Relaxed structures: Sc2WN4

In Sc2WN4, a fraction x of the W atoms was replaced by Mo. Every composition used one cell of 14 atoms with 2 of these sites, and the atoms and the lattice relaxed.

Sc2WN4 (Fddd), relaxed in HSE06 (our DFT code):
{"group": "Fddd", "origin": 2, "cell": {"a": 6.258, "b": 9.987, "c": 11.533}, "sites": [["N", "32h", 0.0362, 0.252, 0.9567], ["Sc", "16f", 0.125, 0.3209, 0.125], ["W", "8b", 0.125, 0.125, 0.625]]}

Sc2WN4 (Fddd), relaxed in MS-B86bl (VASP):
{"group": "Fddd", "origin": 2, "cell": {"a": 6.315, "b": 10.078, "c": 11.666}, "sites": [["N", "32h", 0.0373, 0.252, 0.9562], ["Sc", "16f", 0.125, 0.3213, 0.125], ["W", "8b", 0.125, 0.125, 0.625]]}

Sc2WN4 (Fddd), relaxed in r2SCAN+SOC (our DFT code):
{"group": "Fddd", "origin": 2, "cell": {"a": 6.263, "b": 10.009, "c": 11.551}, "sites": [["N", "32h", 0.0366, 0.2518, 0.9567], ["Sc", "16f", 0.125, 0.3207, 0.125], ["W", "8b", 0.125, 0.125, 0.625]]}

Sc4MoWN8 (F222), relaxed in PBEsol (our DFT code):
{"group": "F222", "cell": {"a": 6.197, "b": 9.935, "c": 11.484}, "sites": [["Mo", "4d", 0.25, 0.25, 0.75], ["N", "16k", 0.0879, 0.1256, 0.8312], ["N", "16k", 0.1636, 0.1246, 0.4183], ["Sc", "8f", 0, 0.1953, 0], ["Sc", "8i", 0.25, 0.054, 0.25], ["W", "4b", 0, 0, 0.5]]}

Sc4MoWN8 (F222), relaxed in r2SCAN (our DFT code):
{"group": "F222", "cell": {"a": 6.255, "b": 9.996, "c": 11.539}, "sites": [["Mo", "4d", 0.25, 0.25, 0.75], ["N", "16k", 0.089, 0.1267, 0.8312], ["N", "16k", 0.1623, 0.1233, 0.4184], ["Sc", "8f", 0, 0.1957, 0], ["Sc", "8i", 0.25, 0.0537, 0.25], ["W", "4b", 0, 0, 0.5]]}

Sc4MoWN8 (F222), relaxed in MS-B86bl (VASP):
{"group": "F222", "cell": {"a": 6.304, "b": 10.061, "c": 11.653}, "sites": [["Mo", "4d", 0.25, 0.25, 0.75], ["N", "16k", 0.0884, 0.1272, 0.8305], ["N", "16k", 0.163, 0.123, 0.4189], ["Sc", "8f", 0, 0.1961, 0], ["Sc", "8i", 0.25, 0.053, 0.25], ["W", "4b", 0, 0, 0.5]]}

Sc4MoWN8 (F222), relaxed in r2SCAN+SOC (our DFT code):
{"group": "F222", "cell": {"a": 6.255, "b": 9.995, "c": 11.538}, "sites": [["Mo", "4d", 0.25, 0.25, 0.75], ["N", "16k", 0.089, 0.1267, 0.8312], ["N", "16k", 0.1622, 0.1233, 0.4184], ["Sc", "8f", 0, 0.1957, 0], ["Sc", "8i", 0.25, 0.0537, 0.25], ["W", "4b", 0, 0, 0.5]]}

Sc2MoN4 (Fddd), relaxed in PBEsol (our DFT code):
{"group": "Fddd", "origin": 2, "cell": {"a": 6.187, "b": 9.916, "c": 11.469}, "sites": [["Mo", "8b", 0.125, 0.125, 0.625], ["N", "32h", 0.0379, 0.2505, 0.956], ["Sc", "16f", 0.125, 0.3209, 0.125]]}

Sc2MoN4 (Fddd), relaxed in r2SCAN (our DFT code):
{"group": "Fddd", "origin": 2, "cell": {"a": 6.247, "b": 9.981, "c": 11.525}, "sites": [["Mo", "8b", 0.125, 0.125, 0.625], ["N", "32h", 0.0367, 0.2516, 0.956], ["Sc", "16f", 0.125, 0.3213, 0.125]]}

Sc2MoN4 (Fddd), relaxed in MS-B86bl (VASP):
{"group": "Fddd", "origin": 2, "cell": {"a": 6.293, "b": 10.044, "c": 11.639}, "sites": [["Mo", "8b", 0.125, 0.125, 0.625], ["N", "32h", 0.0373, 0.2522, 0.9554], ["Sc", "16f", 0.125, 0.3218, 0.125]]}

Sc2MoN4 (Fddd), relaxed in r2SCAN+SOC (our DFT code):
{"group": "Fddd", "origin": 2, "cell": {"a": 6.246, "b": 9.981, "c": 11.525}, "sites": [["Mo", "8b", 0.125, 0.125, 0.625], ["N", "32h", 0.0367, 0.2516, 0.956], ["Sc", "16f", 0.125, 0.3213, 0.125]]}
